Relaxed structures from a DFT study of these cases:
- rutile TiO2 with 1 Sr for Ti and 2 interstitial H in 16 formula units; lowest arrangement found, stress-free
- anatase TiO2 with 1 Sr for Ti and 2 interstitial H in 16 formula units; lowest arrangement found, stress-free

They can include metastable forms, forms that only their symmetry keeps from distorting, and reference structures, such as a clean host or a free molecule. Many lattices were held, and may come from another functional. Learned potentials proposed many of the starting structures, and made any amorphous part.

A crystal, started in the rutile structure (2 H, 32 O, 1 Sr and 15 Ti atoms), loosely relaxed in PBEsol with the lattice free:
50
Lattice="4.5921 4.5859 6.0064 4.6037 4.5698 -6.0028 -4.7437 4.721 -5.9939" pbc="T T T"
O 0.805 8.351 -10.444
O 1.238 10.622 -9.212
Ti 0.059 9.227 -8.913
Ti 2.332 6.9 -7.389
Ti -2.365 7 -7.43
O 0.837 8.467 -7.413
Sr 2.351 11.712 -7.41
O 1.275 6.049 -5.979
O 3.108 7.768 -5.963
H 2.652 9.505 -4.575
O 0.743 3.754 -4.474
O -1.014 5.573 -4.45
Ti -2.379 7.022 -4.507
O 0.827 8.41 -4.468
O 3.447 10.084 -4.47
O 3.76 5.7 -4.442
H 4.358 6.491 -4.393
Ti 1.964 6.945 -4.446
O 5.35 8.234 -4.431
O -1.524 3.208 -2.952
Ti -0.201 4.623 -2.992
O 1.318 6.01 -2.95
O 3.022 7.841 -2.956
Ti 4.564 9.223 -2.964
O 5.849 10.609 -3
O 3.211 3.24 -2.883
O 0.886 3.642 -1.511
O 3.752 5.571 -1.459
Ti 2.385 6.839 -1.517
O 0.573 8.33 -1.451
O 5.218 8.413 -1.456
O 3.543 10.189 -1.457
O -0.853 5.328 -1.443
Ti 0.128 4.487 -0.092
O 1.391 1.387 -0.011
O 3.193 3.228 -0.025
O 1.337 5.971 0.038
O 3.007 7.861 0.012
Ti 4.368 9.253 -0.029
Ti 4.67 4.7 0.065
Ti -0.029 9.22 0.09
O 5.912 5.973 0.352
O 7.819 8.034 0.498
O 3.633 5.588 1.524
Ti 2.235 6.814 1.532
Ti 6.744 7.128 1.67
O 3.287 3.353 2.633
Ti 4.587 4.661 3.115
O 5.968 5.986 3.097
O 3.581 5.465 4.522

A crystal, started in the rutile structure (2 H, 32 O, 1 Sr and 15 Ti atoms), loosely relaxed in PBEsol with the lattice free:
50
Lattice="4.8393 4.7146 6.0064 4.8275 4.6923 -5.9799 -4.6413 4.4954 -5.9891" pbc="T T T"
O 1.091 8.268 -10.466
O -1.214 7.715 -8.984
Ti 0.104 9.054 -8.96
Ti 2.657 6.974 -7.565
Ti -2.244 6.708 -7.461
O 1.132 8.308 -7.487
O -0.744 5.709 -7.073
O -3.055 5.772 -5.981
O 1.716 6.017 -5.992
O 3.441 7.887 -5.96
Ti 4.864 9.215 -6.038
Ti 0.419 9.286 -5.996
O 1.74 10.572 -5.961
Ti 4.929 13.76 -5.961
Ti 0.35 4.77 -5.865
O 4.032 10.326 -4.829
O 3.984 5.563 -4.468
Ti -2.348 6.706 -4.472
Ti 2.591 6.942 -4.503
O 1.053 8.259 -4.485
O 1.033 3.659 -4.419
O -0.746 5.536 -4.411
Ti 2.653 11.507 -4.415
O -1.333 3.223 -2.987
Ti 0.066 4.534 -2.978
O 1.581 5.901 -3.02
O 3.231 7.688 -2.972
Ti 0.071 9.026 -3.003
O 1.927 10.531 -2.971
O 6.653 10.841 -2.968
O 6.317 6.199 -2.942
Sr 4.88 9.287 -2.936
Ti 2.366 6.741 -1.611
O 1.018 3.647 -1.537
O -0.753 5.52 -1.546
O 3.98 5.571 -1.478
Ti 7.23 7.072 -1.482
O 1.024 8.208 -1.509
O 5.94 8.321 -1.112
O 3.284 3.455 0.02
O 1.726 5.935 0.049
O 8.223 8.04 0.014
O 3.355 8.053 0.013
H 2.785 8.868 -0.028
H 2.663 4.23 0.06
O 1.051 3.564 1.184
O 4.055 5.657 1.503
Ti 2.547 6.883 1.486
O 3.277 3.351 3.007
O 4.057 5.629 4.482

A crystal, started in the rutile structure (2 H, 32 O, 1 Sr and 15 Ti atoms), loosely relaxed in PBEsol with the lattice free:
50
Lattice="4.758 4.7481 6.0169 4.7342 4.738 -5.9908 -4.5981 4.5781 -6.0091" pbc="T T T"
O 1.119 8.229 -10.06
Ti 0.114 9.229 -8.892
Ti 2.623 7.086 -7.45
O 1.072 8.396 -7.425
Ti 0.233 4.772 -6.01
O 1.59 6.053 -5.989
O 3.433 7.857 -5.972
Ti 0.223 9.335 -5.949
O 1.069 8.403 -4.56
O 0.898 3.779 -4.523
O -0.82 5.605 -4.505
Ti 2.54 6.948 -4.475
O 5.666 8.57 -4.476
O 3.826 10.293 -4.456
O 3.797 5.679 -4.198
Ti 0.065 9.131 -3.067
O -1.275 3.191 -2.989
O 3.244 3.309 -3.012
Ti 0.097 4.842 -3.011
O 1.5 6.04 -3.03
O 6.171 6.194 -2.997
O 3.376 7.946 -2.992
Ti 4.578 9.34 -2.977
O 6.321 10.682 -2.985
H 6.925 9.901 -2.929
O 1.127 8.249 -1.909
O 0.99 3.856 -1.462
O -0.863 5.56 -1.492
O 5.619 8.5 -1.466
O 3.917 10.355 -1.49
O 3.825 5.637 -1.434
Ti 2.458 6.981 -1.425
Ti 6.989 7.022 -1.422
Ti 2.532 2.56 -1.33
O 1.598 1.708 0.016
O 3.36 3.386 0.048
Ti 0.2 4.723 0.009
O 1.444 6.18 0.006
O 6.137 6.169 0.016
O 7.833 7.926 0.009
O 3.198 8.016 -0.005
Sr 0.351 9.226 0.007
O 3.835 5.644 1.458
Ti 2.585 7.135 1.541
Ti 7.148 7.18 1.507
Ti 2.305 2.363 1.585
O 3.195 3.34 3.018
O 6.019 6.302 3.022
H 5.229 6.896 3.106
O 3.782 5.671 4.233

A crystal, started in the rutile structure (2 H, 32 O, 1 Sr and 15 Ti atoms), loosely relaxed in PBEsol with the lattice free:
50
Lattice="4.5813 4.5755 5.9877 4.6131 4.5644 -6.0036 -4.7601 4.7428 -5.979" pbc="T T T"
O 0.785 8.338 -10.483
O -1.523 7.879 -8.969
O 1.28 10.682 -8.968
Ti 2.354 6.759 -7.625
Ti -2.397 6.925 -7.461
O 0.853 8.454 -7.477
H 1.621 9.049 -7.316
O 3.187 7.989 -6.425
O 1.257 5.959 -6.339
Ti -0.063 4.736 -5.998
O -3.317 6.09 -5.947
Ti 2.198 11.464 -4.55
O 0.898 3.826 -4.518
O 3.842 5.344 -4.501
O -0.925 5.653 -4.49
Sr 2.236 7.048 -4.533
O 5.271 8.249 -4.472
O 0.518 8.587 -4.475
O 3.494 10.084 -4.497
Ti -2.344 6.873 -4.416
O -1.463 3.293 -3.065
Ti 4.467 9.235 -3.067
O 5.882 10.614 -3.062
Ti 0.085 4.515 -3.023
Ti 4.504 4.53 -3.024
Ti -0.143 9.305 -2.921
O 1.249 5.979 -2.686
O 3.159 7.987 -2.626
O 0.885 3.689 -1.511
O 3.675 5.492 -1.525
O -0.953 5.721 -1.47
H -0.327 6.485 -1.531
Ti 6.692 7.022 -1.513
O 5.414 8.304 -1.507
O 0.672 8.359 -1.493
O 3.536 10.223 -1.463
Ti 2.293 6.868 -1.443
O 3.115 3.22 0.029
Ti -0.002 4.503 -0.031
O 5.948 5.996 -0.002
O 7.767 7.723 0.004
O 1.306 6.028 0.052
O 3.107 7.871 0.064
Ti -0.103 9.25 0.058
Ti 4.325 4.702 0.163
Ti 2.149 7.032 1.467
O 3.566 5.578 1.551
O 3.112 3.208 3.005
O 5.98 5.99 2.997
O 3.68 5.487 4.525

A crystal, started in the rutile structure (2 H, 32 O, 1 Sr and 15 Ti atoms), loosely relaxed in PBEsol with the lattice free:
50
Lattice="4.6472 4.5638 5.9973 4.7033 4.5193 -6.0065 -4.7406 4.6128 -5.963" pbc="T T T"
O 0.771 8.14 -10.46
Ti 0.105 9.106 -9.045
O 1.387 10.473 -9.026
H -0.218 6.553 -7.544
Ti 2.475 6.734 -7.461
O 0.684 8.073 -7.536
O 1.309 10.334 -6.41
Ti -0.061 9.106 -6.069
O 1.434 5.975 -5.966
O 3.216 7.766 -5.993
O -3.315 5.938 -5.867
O 0.718 3.811 -4.48
O 3.758 5.424 -4.489
O -0.958 5.569 -4.47
Ti 2.417 6.724 -4.5
Ti -2.363 6.883 -4.48
O 5.594 8.099 -4.514
O 0.883 8.357 -4.467
O 4.028 9.944 -4.498
Sr 2.109 11.161 -4.432
Ti 4.788 8.967 -3.132
O -1.514 3.262 -2.968
Ti -0.187 4.654 -3.007
O 1.471 5.927 -2.996
O 3.224 7.792 -2.983
Ti -0.025 9.034 -3.004
O 6.202 10.425 -3.016
O 3.071 3.471 -2.777
H 2.464 4.253 -2.847
O 1.198 10.39 -2.505
O 0.819 3.688 -1.492
O 3.738 5.529 -1.453
O -0.908 5.556 -1.476
Ti 2.407 6.823 -1.497
Ti 6.951 6.876 -1.543
O 5.517 8.233 -1.454
O 3.814 10.322 -1.537
Ti 2.099 2.296 -1.352
O 0.763 8.157 -1.448
O 7.906 7.752 -0.222
Ti -0.058 4.648 -0.044
O 1.485 5.937 0.034
O 3.154 7.861 -0.003
Ti -0.122 9.006 -0.025
O 3.189 3.21 0.067
Ti 4.625 9.097 0.055
O 3.866 5.555 1.498
Ti 2.375 6.72 1.52
O 3.194 3.216 2.963
O 3.693 5.483 4.569

A crystal, started in the rutile structure (2 H, 32 O, 1 Sr and 15 Ti atoms), relaxed in PBEsol with the lattice free:
50
Lattice="4.7824 4.6513 5.9849 4.8115 4.6698 -6.0217 -4.631 4.5192 -5.9993" pbc="T T T"
O 1.077 8.222 -10.557
O -1.24 7.707 -9.029
Ti 2.701 7.052 -7.7
Ti -2.335 6.745 -7.5
O 1.113 8.235 -7.548
O -0.856 5.71 -7.055
H 2.3 4.953 -6.083
Ti 0.407 9.191 -6.052
Ti 4.786 9.205 -6.102
O 1.724 5.772 -6.032
O -3.18 5.852 -6.003
O 3.38 7.831 -6.011
O 1.668 10.532 -6.04
O 3.948 10.349 -4.97
O 5.78 8.258 -4.8
O 1.024 8.158 -4.557
O 0.969 3.647 -4.475
O 3.954 5.509 -4.521
Ti 2.522 6.919 -4.516
O -0.823 5.522 -4.437
O -1.33 3.243 -3.071
O 1.849 10.486 -3.057
O 6.661 10.741 -3.067
Ti 4.703 4.61 -3.021
Ti 0.109 4.67 -2.993
O 1.575 5.901 -3.03
O 6.239 6.104 -3.024
O 3.266 7.651 -3.031
Sr 4.754 9.452 -3.01
O 0.952 3.632 -1.569
O -0.811 5.508 -1.589
Ti 2.421 6.822 -1.576
O 3.96 5.499 -1.542
Ti 7.103 7.08 -1.495
O 1.007 8.172 -1.549
O 5.738 8.228 -1.254
O 3.347 7.818 -0.064
O 8.06 8.078 -0.098
O 3.207 3.445 -0.028
H 2.612 4.244 0.001
O 1.682 5.864 -0.027
Ti 0.222 9.058 -0.019
Ti 4.686 9.144 0.085
Ti 2.499 6.834 1.411
Ti 2.199 2.249 1.538
O 4.027 5.551 1.458
Ti 7.186 7.024 1.521
O 3.201 3.315 2.982
Ti 4.607 4.538 2.953
O 4.027 5.579 4.421

A crystal, started in the rutile structure (2 H, 32 O, 1 Sr and 15 Ti atoms), relaxed in r2SCAN+rVV10 with the lattice free:
50
Lattice="4.7705 4.6422 6.0076 4.7949 4.6573 -6.0382 -4.6294 4.5172 -6.0194" pbc="T T T"
O 1.06 8.208 -10.583
O -1.253 7.682 -9.056
Ti 2.684 7.039 -7.71
O 1.095 8.215 -7.567
O -0.874 5.698 -7.078
H 2.269 4.978 -6.109
O 1.701 5.779 -6.061
Ti 0.391 9.171 -6.067
Ti 4.774 9.201 -6.115
O 1.646 10.513 -6.059
O -3.189 5.843 -6.02
O 3.368 7.816 -6.028
O 3.919 10.321 -4.978
O 5.76 8.239 -4.804
O 1.011 8.145 -4.571
O 0.961 3.643 -4.491
O -0.824 5.518 -4.455
O 3.928 5.492 -4.529
Ti 2.521 6.909 -4.518
O -1.333 3.247 -3.075
O 1.814 10.46 -3.063
O 6.647 10.717 -3.07
Ti 4.697 4.599 -3.033
Ti 0.099 4.666 -3.008
O 1.567 5.892 -3.034
O 6.215 6.078 -3.032
O 3.248 7.646 -3.036
Sr 4.735 9.446 -3.014
O 0.947 3.626 -1.573
O -0.811 5.502 -1.59
Ti 2.419 6.8 -1.57
Ti 2.277 2.22 -1.519
O 3.939 5.484 -1.546
Ti 7.087 7.066 -1.503
O 0.996 8.159 -1.547
O 5.724 8.212 -1.259
O 3.335 7.805 -0.061
O 8.039 8.043 -0.085
O 3.202 3.428 -0.021
H 2.62 4.215 0.011
O 1.659 5.866 -0.021
Ti 0.216 9.043 -0.026
Ti 4.668 9.136 0.08
Ti 2.491 6.829 1.429
Ti 2.192 2.247 1.541
O 4.014 5.542 1.465
Ti 7.163 7.012 1.515
O 3.197 3.309 2.994
Ti 4.612 4.538 2.963
O 4.013 5.567 4.444

A crystal, started in the rutile structure (2 H, 32 O, 1 Sr and 15 Ti atoms), relaxed in LDA with the lattice free:
50
Lattice="4.7299 4.572 5.9458 4.7497 4.5841 -5.9704 -4.6072 4.4638 -5.9553" pbc="T T T"
O 1.025 8.064 -10.46
O -1.277 7.586 -8.949
Ti 2.639 6.913 -7.606
O 1.059 8.071 -7.483
O -0.867 5.662 -6.986
Ti 4.72 9.063 -6.056
H 2.288 4.816 -6.034
O 1.708 5.651 -5.993
O -3.165 5.762 -5.954
O 3.313 7.709 -5.955
Ti 0.357 9.032 -6
O 1.616 10.363 -5.992
O 3.881 10.214 -4.945
O 5.672 8.106 -4.735
O 3.907 5.416 -4.48
Ti 2.477 6.786 -4.465
O 0.978 8.014 -4.512
O 0.924 3.583 -4.443
O -0.831 5.464 -4.408
O -1.349 3.202 -3.045
Ti 4.686 4.54 -3.002
Ti 0.071 4.607 -2.983
O 1.552 5.79 -3.004
O 6.164 5.963 -2.994
O 3.216 7.534 -2.998
Sr 4.642 9.341 -2.986
O 1.779 10.295 -3.029
O 6.591 10.511 -3.022
O 0.913 3.565 -1.556
O -0.827 5.448 -1.576
Ti 2.274 2.217 -1.516
O 3.915 5.407 -1.521
Ti 2.407 6.704 -1.543
Ti 7.021 6.963 -1.49
O 0.969 8.027 -1.526
O 5.634 8.086 -1.265
O 3.283 7.7 -0.059
O 7.922 7.968 -0.082
O 3.142 3.419 -0.011
H 2.554 4.237 0.01
O 1.662 5.73 -0.016
Ti 0.227 8.947 -0.025
Ti 4.635 9.009 0.076
Ti 2.468 6.727 1.433
Ti 2.187 2.241 1.528
O 3.993 5.472 1.453
Ti 7.093 6.908 1.492
Ti 4.605 4.481 2.936
O 3.168 3.269 2.96
O 3.997 5.496 4.408
